Relaxed structures from a DFT study of O on Si's site at the single Shockley stacking fault (4,2) on (0001) in SiC (P63mc)

They can include metastable forms and reference structures, such as a clean host or a free molecule. Learned potentials proposed many of the starting structures, and made any amorphous part.

A guest at one site (C144OSi143), relaxed in r2SCAN:
288
Lattice="9.2357 -5.3322 0 0 10.6644 0 -1.5393 -0.8887 30.214" pbc="T T T"
Si 4.618 -2.666 0.002
Si 7.696 -2.666 0.002
Si 0 -0.001 0.002
Si 3.079 0 0.002
Si 6.157 0 0.002
Si 1.539 2.666 0.002
Si 4.618 2.666 0.002
Si 7.696 2.666 0.002
Si 0 5.332 0.002
Si 3.079 5.332 0.002
Si 6.157 5.332 0.002
Si 1.539 7.998 0.002
C 4.618 -2.666 1.895
C 7.697 -2.667 1.895
C 0 -0.001 1.895
C 3.079 0 1.895
C 6.157 0 1.895
C 1.54 2.666 1.895
C 4.618 2.666 1.895
C 7.697 2.665 1.895
C 0 5.332 1.895
C 3.079 5.332 1.895
C 6.157 5.332 1.895
C 1.54 7.998 1.895
Si 6.157 -3.555 2.519
Si 1.54 -0.889 2.519
Si 4.618 -0.889 2.519
Si 7.697 -0.889 2.519
Si 0 1.777 2.519
Si 3.079 1.777 2.519
Si 6.157 1.777 2.519
Si 1.54 4.443 2.519
Si 4.618 4.443 2.519
Si 7.697 4.443 2.519
Si 0 7.109 2.519
Si 3.079 7.109 2.519
C 6.158 -3.555 4.406
C 1.54 -0.889 4.407
C 4.618 -0.889 4.406
C 7.697 -0.889 4.406
C 0.001 1.777 4.406
C 3.079 1.777 4.406
C 6.158 1.777 4.406
C 1.54 4.443 4.406
C 4.619 4.443 4.406
C 7.697 4.443 4.406
C 0.001 7.109 4.406
C 3.079 7.109 4.406
Si 7.697 -4.444 5.032
Si 3.079 -1.778 5.032
Si 6.157 -1.778 5.032
Si 1.54 0.888 5.032
Si 4.618 0.888 5.032
Si 7.697 0.888 5.032
Si 0.001 3.554 5.032
Si 3.079 3.554 5.032
Si 6.158 3.554 5.032
Si 1.54 6.22 5.032
Si 4.618 6.22 5.032
Si 0.001 8.886 5.032
C 7.697 -4.445 6.919
C 3.079 -1.778 6.92
C 6.158 -1.778 6.919
C 1.541 0.888 6.92
C 4.619 0.888 6.92
C 7.697 0.888 6.919
C 0.001 3.555 6.919
C 3.08 3.554 6.92
C 6.158 3.554 6.92
C 1.54 6.22 6.92
C 4.618 6.22 6.919
C 0.001 8.886 6.92
Si 7.698 -2.667 7.548
Si 0.001 -0.001 7.549
Si 1.541 2.666 7.549
Si 0.001 5.333 7.549
Si 6.157 5.331 7.549
Si 4.619 -2.667 7.55
Si 3.08 -0.001 7.551
Si 6.158 -0.001 7.55
Si 4.619 2.665 7.551
Si 7.697 2.666 7.551
Si 3.079 5.331 7.551
Si 1.54 7.998 7.551
C 4.619 -2.668 9.444
C 7.698 -2.668 9.439
C 0.001 -0.001 9.442
C 3.081 -0.002 9.444
C 6.159 -0.001 9.444
C 1.541 2.666 9.442
C 4.619 2.665 9.444
C 7.697 2.666 9.444
C 0.001 5.334 9.442
C 3.079 5.331 9.444
C 6.156 5.33 9.442
C 1.541 7.997 9.444
Si 7.695 -4.445 10.062
Si 3.08 -1.779 10.069
Si 6.16 -1.78 10.065
Si 1.541 0.887 10.064
Si 4.62 0.888 10.069
Si 7.698 0.889 10.069
Si 0.001 3.556 10.062
Si 3.08 3.554 10.068
Si 6.158 3.554 10.069
Si 1.54 6.22 10.069
Si 4.618 6.219 10.069
Si 0.001 8.886 10.068
C 7.694 -4.446 11.946
C 6.163 -1.781 11.95
C 0.001 3.558 11.946
C 3.082 -1.78 11.957
C 1.54 0.888 11.951
C 4.621 0.887 11.957
C 7.698 0.89 11.958
C 3.08 3.553 11.957
C 6.158 3.554 11.958
C 1.54 6.22 11.958
C 4.617 6.219 11.958
C 0.002 8.887 11.957
Si 6.158 -3.557 12.58
Si 1.543 -0.889 12.581
Si 4.627 -0.894 12.577
Si 7.699 -0.889 12.58
Si -0.005 1.78 12.559
Si 3.08 1.774 12.581
Si 6.159 1.778 12.588
Si 1.539 4.442 12.579
Si 4.618 4.442 12.586
Si 7.698 4.444 12.579
Si 0.002 7.11 12.586
Si 3.079 7.107 12.588
C -0.014 1.785 14.434
C 6.156 -3.559 14.469
C 1.542 -0.884 14.471
C 4.634 -0.898 14.457
C 7.699 -0.886 14.469
C 3.076 1.772 14.471
C 6.161 1.782 14.48
C 1.536 4.438 14.471
C 4.618 4.44 14.476
C 7.699 4.448 14.471
C 0.003 7.111 14.476
C 3.077 7.104 14.48
Si 4.619 -2.672 15.101
Si 7.689 -2.662 15.092
Si 0.004 0.024 15.061
Si 3.09 -0.007 15.089
Si 6.162 0.002 15.101
Si 1.521 2.65 15.061
Si 4.615 2.661 15.104
Si 7.704 2.676 15.103
Si 0.001 5.332 15.099
Si 3.073 5.32 15.103
Si 6.158 5.331 15.099
Si 1.542 8.003 15.104
C 3.296 -0.126 16.913
C 0.022 0.161 16.945
C 1.411 2.566 16.945
C 4.621 -2.701 16.991
C 7.665 -2.648 16.985
C 6.189 0.015 16.991
C 4.614 2.656 16.993
C 7.729 2.719 16.992
C 0.007 5.332 16.988
C 3.048 5.277 16.992
C 6.16 5.326 16.988
C 1.546 8.007 16.993
O 1.22 1.072 17.344
Si 7.673 -4.406 17.63
Si 3.091 -1.799 17.631
Si 6.144 -1.77 17.623
Si 4.642 0.888 17.631
Si 7.721 0.914 17.624
Si 3.037 3.465 17.632
Si -0.044 3.556 17.63
Si 6.158 3.559 17.626
Si 1.536 6.217 17.626
Si 4.608 6.186 17.624
Si 0.056 8.968 17.632
C 7.691 -4.438 19.52
C 3.084 -1.785 19.52
C 6.155 -1.777 19.519
C 4.627 0.888 19.52
C 7.702 0.896 19.517
C 3.068 3.541 19.519
C -0.008 3.556 19.52
C 6.155 3.554 19.518
C 1.538 6.223 19.518
C 4.614 6.212 19.517
C 0.007 8.902 19.519
C 1.543 0.886 19.768
Si 4.619 -2.672 20.144
Si 3.096 -0.01 20.144
Si 6.162 0.001 20.144
Si 4.615 2.661 20.146
Si 7.699 2.673 20.14
Si 0 5.335 20.146
Si 3.074 5.326 20.14
Si 6.154 5.33 20.146
Si 1.542 8.003 20.146
Si 7.693 -2.664 20.15
Si -0.013 0.001 20.165
Si 1.531 2.676 20.165
C 4.62 -2.669 22.032
C 7.695 -2.666 22.036
C 3.09 -0.007 22.046
C 6.16 -0.001 22.032
C 4.616 2.666 22.032
C 7.696 2.668 22.03
C 0 5.335 22.034
C 3.076 5.331 22.03
C 6.155 5.331 22.034
C 1.538 7.999 22.032
C -0.014 -0.003 22.056
C 1.535 2.679 22.056
Si 6.156 -3.557 22.667
Si 1.54 -0.887 22.667
Si 4.624 -0.893 22.67
Si 7.697 -0.888 22.667
Si -0.003 1.778 22.673
Si 3.077 1.776 22.667
Si 6.157 1.777 22.663
Si 4.615 4.443 22.664
Si 7.689 4.441 22.675
Si 1.538 4.451 22.675
Si -0.001 7.112 22.664
Si 3.079 7.109 22.663
C 6.157 -3.556 24.56
C 1.539 -0.889 24.561
C 4.621 -0.891 24.563
C 7.697 -0.889 24.56
C -0.002 1.778 24.565
C 3.078 1.777 24.561
C 6.157 1.777 24.557
C 1.539 4.448 24.566
C 4.616 4.443 24.558
C 7.692 4.441 24.566
C -0.001 7.111 24.558
C 3.078 7.11 24.557
Si 4.618 -2.667 25.185
Si 7.696 -2.666 25.186
Si -0.002 -0.001 25.185
Si 3.079 -0.001 25.184
Si 6.158 0 25.185
Si 1.539 2.667 25.185
Si 4.617 2.666 25.183
Si 7.695 2.665 25.186
Si -0.001 5.334 25.186
Si 3.078 5.334 25.186
Si 6.155 5.331 25.186
Si 1.539 7.999 25.183
C 4.617 -2.667 27.072
C 7.695 -2.666 27.073
C -0.001 -0.001 27.073
C 3.079 0 27.072
C 6.157 0 27.072
C 1.539 2.666 27.073
C 4.618 2.666 27.071
C 7.696 2.665 27.073
C -0.001 5.333 27.073
C 3.079 5.333 27.073
C 6.156 5.332 27.073
C 1.539 7.998 27.071
Si 7.696 -4.444 27.698
Si 3.078 -1.778 27.698
Si 6.157 -1.778 27.698
Si 1.539 0.888 27.698
Si 4.618 0.889 27.698
Si 7.696 0.888 27.699
Si 0 3.555 27.698
Si 3.079 3.555 27.698
Si 6.157 3.554 27.698
Si 1.539 6.221 27.698
Si 4.618 6.221 27.699
Si 0 8.886 27.698
C 7.696 -4.444 29.585
C 3.078 -1.778 29.585
C 6.157 -1.778 29.586
C 1.539 0.888 29.585
C 4.618 0.888 29.585
C 7.696 0.888 29.586
C 0 3.554 29.585
C 3.079 3.555 29.585
C 6.157 3.554 29.585
C 1.539 6.221 29.585
C 4.618 6.221 29.586
C 0 8.886 29.585

A guest at one site (C144OSi143), relaxed in r2SCAN:
288
Lattice="9.2357 -5.3322 0 0 10.6644 0 -1.5393 -0.8887 30.214" pbc="T T T"
Si 4.618 -2.665 0.001
Si 7.696 -2.665 0.001
Si 0 0.001 0.002
Si 3.078 0.001 0.001
Si 6.157 0.001 0.002
Si 1.539 2.667 0.001
Si 4.618 2.667 0.001
Si 7.696 2.667 0.001
Si 0 5.333 0.002
Si 3.078 5.333 0.001
Si 6.157 5.333 0.002
Si 1.539 7.999 0.001
C 4.618 -2.666 1.894
C 7.696 -2.665 1.894
C 0 0.001 1.895
C 3.078 0.001 1.894
C 6.157 0.001 1.895
C 1.539 2.667 1.894
C 4.618 2.667 1.894
C 7.696 2.668 1.894
C 0 5.333 1.895
C 3.078 5.332 1.894
C 6.157 5.333 1.895
C 1.539 7.999 1.894
Si 6.157 -3.554 2.518
Si 1.539 -0.888 2.518
Si 4.618 -0.888 2.518
Si 7.696 -0.888 2.519
Si -0.001 1.779 2.518
Si 3.078 1.778 2.518
Si 6.158 1.779 2.518
Si 1.539 4.444 2.518
Si 4.618 4.444 2.518
Si 7.696 4.445 2.519
Si 0 7.111 2.518
Si 3.078 7.109 2.517
C 6.158 -3.554 4.406
C 1.539 -0.888 4.405
C 4.618 -0.888 4.405
C 7.696 -0.887 4.407
C -0.001 1.779 4.406
C 3.078 1.779 4.405
C 6.158 1.779 4.406
C 1.538 4.444 4.406
C 4.618 4.444 4.406
C 7.696 4.445 4.407
C -0.001 7.111 4.406
C 3.078 7.108 4.404
Si 7.696 -4.442 5.034
Si 3.078 -1.78 5.027
Si 6.158 -1.777 5.032
Si 1.538 0.89 5.028
Si 4.619 0.89 5.028
Si 7.696 0.89 5.034
Si 0 3.556 5.034
Si 3.078 3.556 5.031
Si 6.157 3.556 5.034
Si 1.538 6.221 5.031
Si 4.619 6.221 5.031
Si -0.001 8.888 5.032
C 7.697 -4.442 6.923
C 3.078 -1.784 6.912
C 6.158 -1.777 6.921
C 1.539 0.89 6.914
C 4.618 0.89 6.914
C 7.695 0.89 6.923
C 0 3.556 6.922
C 3.078 3.559 6.918
C 6.157 3.556 6.922
C 1.535 6.222 6.918
C 4.621 6.222 6.918
C -0.001 8.888 6.921
Si 4.619 -2.667 7.55
Si 0.001 0 7.549
Si 3.078 -0.007 7.529
Si 6.156 0 7.549
Si 1.541 2.669 7.548
Si 4.615 2.669 7.548
Si 3.078 5.34 7.546
Si 1.537 7.998 7.55
Si 7.698 -2.665 7.555
Si 7.695 2.667 7.555
Si -0.002 5.333 7.556
Si 6.159 5.333 7.556
C 4.622 -2.667 9.443
C 0.006 0 9.446
C 3.078 -0.019 9.408
C 6.151 0 9.446
C 1.544 2.666 9.444
C 4.612 2.666 9.444
C 3.078 5.349 9.431
C 1.535 7.997 9.443
C 7.699 -2.665 9.45
C 7.693 2.667 9.45
C -0.006 5.333 9.453
C 6.163 5.333 9.453
Si 1.563 0.88 10.032
Si 4.593 0.88 10.032
Si 7.71 -4.442 10.075
Si 3.078 -1.789 10.064
Si 6.157 -1.778 10.072
Si 7.683 0.89 10.075
Si 0.005 3.554 10.076
Si 3.078 3.566 10.061
Si 6.151 3.554 10.076
Si 1.535 6.222 10.075
Si 4.622 6.222 10.075
Si 0 8.887 10.072
C 1.689 0.827 11.917
C 4.468 0.827 11.917
C 3.078 3.801 11.886
C 7.759 -4.443 11.965
C 3.078 -1.815 11.956
C 6.161 -1.774 11.96
C 7.633 0.889 11.965
C 0.01 3.556 11.965
C 6.146 3.556 11.965
C 1.511 6.238 11.965
C 4.646 6.238 11.965
C -0.004 8.891 11.96
O 3.078 1.398 12.329
Si 6.191 -3.548 12.593
Si 1.56 -0.93 12.594
Si 4.597 -0.93 12.594
Si 7.691 -0.89 12.594
Si 0.098 1.786 12.599
Si 6.059 1.786 12.599
Si 7.701 4.443 12.594
Si 1.527 4.461 12.603
Si 4.63 4.461 12.603
Si -0.035 7.116 12.593
Si 3.078 7.091 12.591
C 6.167 -3.553 14.481
C 1.545 -0.895 14.478
C 4.612 -0.895 14.478
C 7.694 -0.887 14.481
C 0.019 1.778 14.481
C 6.138 1.778 14.481
C 7.699 4.446 14.481
C 1.534 4.45 14.489
C 4.623 4.45 14.489
C -0.01 7.111 14.481
C 3.078 7.103 14.48
C 3.078 1.784 14.744
Si 4.619 -2.672 15.108
Si 7.705 -2.665 15.105
Si 0.008 -0.001 15.106
Si 3.078 -0.012 15.123
Si 6.149 -0.001 15.106
Si 1.532 2.682 15.131
Si 4.625 2.682 15.131
Si 7.688 2.667 15.105
Si -0.005 5.336 15.112
Si 3.078 5.33 15.113
Si 6.162 5.336 15.112
Si 1.538 7.992 15.108
C 4.618 -2.669 16.996
C 7.699 -2.664 16.995
C 0.003 0.001 16.995
C 3.078 -0.014 17.018
C 6.154 0.001 16.995
C 1.529 2.676 17.024
C 4.628 2.676 17.024
C 7.693 2.668 16.995
C -0.004 5.335 17
C 3.078 5.332 17.001
C 6.161 5.335 17
C 1.539 7.995 16.996
Si 7.7 -4.441 17.629
Si 3.078 -1.785 17.638
Si 6.156 -1.778 17.627
Si 1.541 0.89 17.634
Si 4.616 0.89 17.634
Si 7.693 0.891 17.629
Si -0.006 3.561 17.641
Si 3.078 3.557 17.64
Si 6.163 3.561 17.641
Si 1.537 6.22 17.631
Si 4.619 6.22 17.631
Si 0 8.887 17.627
C 7.698 -4.441 19.523
C 3.078 -1.782 19.529
C 6.156 -1.777 19.522
C 1.539 0.889 19.528
C 4.618 0.889 19.528
C 7.695 0.891 19.523
C -0.004 3.559 19.532
C 3.078 3.557 19.531
C 6.161 3.559 19.532
C 1.538 6.221 19.525
C 4.619 6.221 19.525
C 0.001 8.888 19.522
Si 4.618 -2.667 20.15
Si 0 0.001 20.149
Si 3.078 -0.001 20.149
Si 6.157 0.001 20.149
Si 1.538 7.998 20.15
Si 7.695 -2.664 20.151
Si 1.538 2.668 20.151
Si 4.619 2.668 20.151
Si 7.698 2.668 20.151
Si -0.002 5.335 20.151
Si 3.078 5.334 20.151
Si 6.159 5.335 20.151
C 4.618 -2.665 22.037
C 7.695 -2.665 22.037
C -0.001 0.001 22.036
C 3.078 0.001 22.036
C 6.157 0.001 22.036
C 1.539 2.667 22.037
C 4.618 2.667 22.037
C 7.697 2.667 22.037
C -0.001 5.334 22.037
C 3.078 5.334 22.037
C 6.157 5.334 22.037
C 1.538 7.999 22.037
Si 6.157 -3.553 22.669
Si 1.539 -0.888 22.667
Si 4.618 -0.888 22.667
Si 7.696 -0.888 22.668
Si -0.001 1.778 22.667
Si 3.078 1.778 22.667
Si 6.157 1.778 22.667
Si 1.539 4.445 22.668
Si 4.618 4.445 22.668
Si 7.696 4.445 22.668
Si 0 7.111 22.669
Si 3.078 7.111 22.668
C 6.157 -3.554 24.561
C 1.539 -0.888 24.56
C 4.618 -0.888 24.56
C 7.696 -0.888 24.561
C 0 1.778 24.56
C 3.078 1.779 24.56
C 6.157 1.778 24.56
C 1.539 4.445 24.561
C 4.618 4.445 24.561
C 7.696 4.445 24.561
C 0 7.111 24.562
C 3.078 7.111 24.561
Si 4.618 -2.665 25.185
Si 7.696 -2.665 25.185
Si 0 0.001 25.185
Si 3.078 0.001 25.184
Si 6.157 0.001 25.184
Si 1.539 2.667 25.184
Si 4.618 2.667 25.184
Si 7.696 2.667 25.185
Si 0 5.333 25.185
Si 3.078 5.334 25.184
Si 6.157 5.333 25.185
Si 1.539 8 25.185
C 4.618 -2.665 27.072
C 7.696 -2.665 27.072
C 0 0.001 27.072
C 3.078 0.001 27.072
C 6.157 0.001 27.072
C 1.539 2.667 27.072
C 4.618 2.667 27.072
C 7.696 2.667 27.072
C 0 5.333 27.072
C 3.078 5.333 27.072
C 6.157 5.333 27.072
C 1.539 8 27.072
Si 7.696 -4.442 27.698
Si 3.078 -1.776 27.698
Si 6.157 -1.776 27.698
Si 1.539 0.89 27.698
Si 4.618 0.89 27.698
Si 7.696 0.89 27.698
Si 0 3.556 27.698
Si 3.078 3.556 27.697
Si 6.157 3.556 27.698
Si 1.539 6.222 27.698
Si 4.618 6.222 27.698
Si 0 8.888 27.698
C 7.696 -4.443 29.585
C 3.079 -1.776 29.585
C 6.157 -1.776 29.585
C 1.539 0.89 29.585
C 4.618 0.89 29.585
C 7.696 0.89 29.585
C 0 3.556 29.585
C 3.079 3.556 29.585
C 6.157 3.556 29.585
C 1.539 6.222 29.585
C 4.618 6.222 29.585
C 0 8.888 29.585

A guest at one site (C144OSi143), relaxed in r2SCAN:
288
Lattice="9.2357 -5.3322 0 0 10.6644 0 -1.5393 -0.8887 30.214" pbc="T T T"
Si 7.689 -2.664 0
Si 3.071 0.002 0
Si 6.149 0.002 0
Si 9.227 0.002 0
Si 1.532 2.668 0
Si 4.61 2.668 0
Si 7.688 2.668 0
Si 3.071 5.334 0
Si 6.149 5.335 0
Si 9.228 5.334 0
Si 1.531 8 0
Si 4.61 8.001 0
C 4.604 -2.66 1.894
C 7.683 -2.66 1.894
C -0.014 0.005 1.894
C 3.065 0.005 1.894
C 6.144 0.005 1.895
C 1.526 2.671 1.894
C 4.605 2.671 1.894
C 7.682 2.671 1.894
C -0.014 5.337 1.894
C 3.065 5.338 1.894
C 6.144 5.339 1.894
C 1.525 8.003 1.894
Si 6.143 -3.547 2.52
Si 1.525 -0.884 2.52
Si 4.604 -0.883 2.521
Si 7.682 -0.883 2.521
Si -0.014 1.783 2.519
Si 3.065 1.783 2.52
Si 6.143 1.783 2.521
Si 1.525 4.449 2.519
Si 4.604 4.45 2.52
Si 7.681 4.449 2.52
Si -0.016 7.114 2.52
Si 3.064 7.116 2.52
C 6.138 -3.542 4.408
C 1.52 -0.881 4.408
C 4.599 -0.879 4.411
C 7.677 -0.88 4.41
C -0.019 1.786 4.408
C 3.06 1.785 4.409
C 6.137 1.785 4.411
C 1.521 4.452 4.408
C 4.599 4.453 4.408
C 7.676 4.452 4.408
C -0.023 7.116 4.408
C 3.059 7.119 4.408
Si 7.675 -4.433 5.033
Si 3.059 -1.767 5.038
Si 6.137 -1.764 5.042
Si 1.52 0.896 5.035
Si 4.598 0.898 5.039
Si 7.673 0.896 5.042
Si -0.02 3.564 5.035
Si 3.06 3.564 5.035
Si 6.136 3.563 5.038
Si 1.517 6.231 5.033
Si 4.599 6.232 5.033
Si -0.021 8.894 5.033
C 7.668 -4.43 6.918
C 3.056 -1.763 6.927
C 6.132 -1.758 6.935
C 1.515 0.898 6.923
C 4.591 0.902 6.929
C 7.665 0.897 6.935
C -0.025 3.567 6.921
C 3.056 3.567 6.923
C 6.131 3.564 6.927
C 1.511 6.235 6.918
C 4.596 6.236 6.918
C -0.026 8.895 6.918
Si -0.031 0.008 7.543
Si 1.514 2.678 7.549
Si 3.054 5.351 7.543
Si 4.594 -2.653 7.559
Si 7.671 -2.653 7.557
Si 3.056 0.014 7.564
Si 6.119 0.02 7.583
Si 4.592 2.675 7.564
Si 7.671 2.677 7.559
Si -0.026 5.344 7.557
Si 6.131 5.343 7.554
Si 1.515 8.012 7.554
C 7.668 -2.65 9.45
C -0.042 0.005 9.425
C 1.512 2.679 9.439
C -0.03 5.345 9.45
C 6.127 5.341 9.447
C 3.051 5.362 9.425
C 1.515 8.016 9.447
C 4.594 -2.651 9.451
C 3.048 0.016 9.464
C 6.1 0.03 9.504
C 4.587 2.68 9.464
C 7.67 2.676 9.451
Si 1.501 0.9 10.05
Si 3.047 3.579 10.05
Si 7.667 -4.434 10.069
Si 3.056 -1.765 10.08
Si 6.128 -1.763 10.085
Si 7.667 0.903 10.085
Si -0.023 3.566 10.071
Si 6.133 3.565 10.08
Si 1.514 6.238 10.069
Si 4.592 6.234 10.072
Si -0.026 8.899 10.072
Si 4.539 0.932 10.153
C 1.317 0.776 11.868
C 3.063 3.799 11.868
C 7.66 -4.437 11.956
C 3.068 -1.774 11.969
C 6.145 -1.768 11.97
C 7.68 0.89 11.97
C -0.018 3.563 11.957
C 6.147 3.559 11.969
C 1.514 6.246 11.956
C 4.61 6.243 11.961
C -0.025 8.879 11.961
C 4.587 0.904 12.133
Si 6.142 -3.548 12.589
Si 1.525 -0.9 12.587
Si 4.607 -0.916 12.626
Si 7.686 -0.885 12.59
Si -0.03 1.786 12.577
Si 6.173 1.797 12.626
Si 1.515 4.461 12.577
Si 4.619 4.458 12.587
Si 7.688 4.45 12.587
Si -0.016 7.115 12.589
Si 3.067 7.109 12.587
O 3.401 1.589 12.865
C 3.217 1.695 14.4
C 6.176 -3.57 14.479
C 1.556 -0.903 14.474
C 4.644 -0.93 14.499
C 7.712 -0.9 14.477
C 0.021 1.765 14.458
C 6.204 1.772 14.499
C 1.559 4.428 14.458
C 4.636 4.433 14.474
C 7.715 4.435 14.477
C 0.02 7.097 14.479
C 3.093 7.094 14.477
Si 1.594 2.632 15.01
Si 4.639 -2.697 15.114
Si 7.719 -2.678 15.098
Si 3.11 -0.053 15.102
Si 0.02 -0.01 15.096
Si 6.179 -0.015 15.11
Si 4.677 2.661 15.102
Si 7.731 2.66 15.114
Si 0.02 5.315 15.098
Si 3.095 5.316 15.096
Si 6.177 5.32 15.102
Si 1.558 7.983 15.102
C 1.589 2.635 16.932
C 4.639 -2.687 16.997
C 7.72 -2.682 16.984
C 0.021 -0.012 16.985
C 3.102 -0.017 16.987
C 6.179 -0.015 16.994
C 4.642 2.651 16.987
C 7.723 2.654 16.997
C 0.023 5.316 16.984
C 3.097 5.317 16.985
C 6.177 5.317 16.99
C 1.56 7.985 16.99
Si 7.717 -4.458 17.618
Si 3.1 -1.795 17.623
Si 6.18 -1.794 17.622
Si 1.563 0.873 17.607
Si 4.639 0.874 17.62
Si 7.72 0.873 17.622
Si 0.035 3.532 17.593
Si 3.102 3.538 17.607
Si 6.181 3.542 17.623
Si 1.56 6.206 17.618
Si 4.637 6.203 17.624
Si 0.023 8.876 17.624
C 7.713 -4.456 19.512
C 3.096 -1.789 19.515
C 6.176 -1.79 19.514
C 1.557 0.878 19.505
C 4.635 0.876 19.513
C 7.715 0.875 19.514
C 0.025 3.538 19.496
C 3.094 3.541 19.505
C 6.174 3.542 19.515
C 1.556 6.21 19.512
C 4.634 6.207 19.516
C 0.018 8.877 19.516
Si 4.635 -2.679 20.139
Si 7.717 -2.678 20.132
Si 0.017 -0.01 20.136
Si 3.094 -0.011 20.136
Si 6.174 -0.012 20.138
Si 1.558 2.653 20.133
Si 4.633 2.654 20.136
Si 7.714 2.654 20.139
Si 0.019 5.317 20.132
Si 3.094 5.319 20.136
Si 6.173 5.32 20.139
Si 1.556 7.987 20.139
C 4.63 -2.675 22.026
C 7.71 -2.674 22.021
C 0.012 -0.008 22.024
C 3.089 -0.009 22.024
C 6.168 -0.009 22.025
C 1.551 2.657 22.022
C 4.628 2.657 22.024
C 7.708 2.657 22.026
C 0.012 5.321 22.021
C 3.09 5.322 22.024
C 6.169 5.323 22.026
C 1.551 7.989 22.026
Si 6.169 -3.563 22.656
Si 1.55 -0.897 22.658
Si 4.628 -0.897 22.657
Si 7.707 -0.897 22.656
Si 0.011 1.769 22.657
Si 3.089 1.769 22.657
Si 6.167 1.769 22.657
Si 1.55 4.434 22.657
Si 4.628 4.435 22.658
Si 7.708 4.435 22.658
Si 0.011 7.1 22.656
Si 3.089 7.1 22.658
C 6.163 -3.56 24.551
C 1.544 -0.894 24.551
C 4.623 -0.894 24.551
C 7.702 -0.894 24.551
C 0.005 1.772 24.551
C 3.083 1.772 24.551
C 6.162 1.772 24.551
C 1.544 4.438 24.551
C 4.623 4.438 24.551
C 7.702 4.438 24.551
C 0.005 7.103 24.551
C 3.084 7.104 24.551
Si 4.622 -2.671 25.177
Si 7.701 -2.671 25.177
Si 0.004 -0.005 25.177
Si 3.083 -0.005 25.177
Si 6.161 -0.005 25.177
Si 1.544 2.661 25.177
Si 4.622 2.661 25.177
Si 7.701 2.661 25.177
Si 0.004 5.327 25.177
Si 3.083 5.327 25.177
Si 6.162 5.327 25.177
Si 1.543 7.993 25.177
C 4.617 -2.668 27.065
C 7.696 -2.668 27.066
C -0.001 -0.002 27.066
C 3.078 -0.002 27.066
C 6.156 -0.002 27.065
C 1.538 2.664 27.066
C 4.617 2.664 27.066
C 7.695 2.664 27.065
C -0.001 5.33 27.066
C 3.077 5.33 27.066
C 6.156 5.33 27.065
C 1.538 7.996 27.065
Si 7.694 -4.445 27.693
Si 3.077 -1.779 27.693
Si 6.155 -1.779 27.693
Si 1.537 0.887 27.693
Si 4.616 0.887 27.693
Si 7.694 0.887 27.693
Si -0.002 3.553 27.693
Si 3.077 3.553 27.694
Si 6.155 3.553 27.693
Si 1.537 6.219 27.693
Si 4.616 6.22 27.693
Si -0.002 8.886 27.693
C 7.689 -4.442 29.582
C 3.072 -1.776 29.581
C 6.15 -1.776 29.581
C 1.532 0.89 29.582
C 4.611 0.89 29.581
C 7.689 0.89 29.582
C -0.007 3.556 29.582
C 3.072 3.556 29.582
C 6.15 3.556 29.582
C 1.532 6.223 29.582
C 4.611 6.223 29.581
C -0.007 8.888 29.582
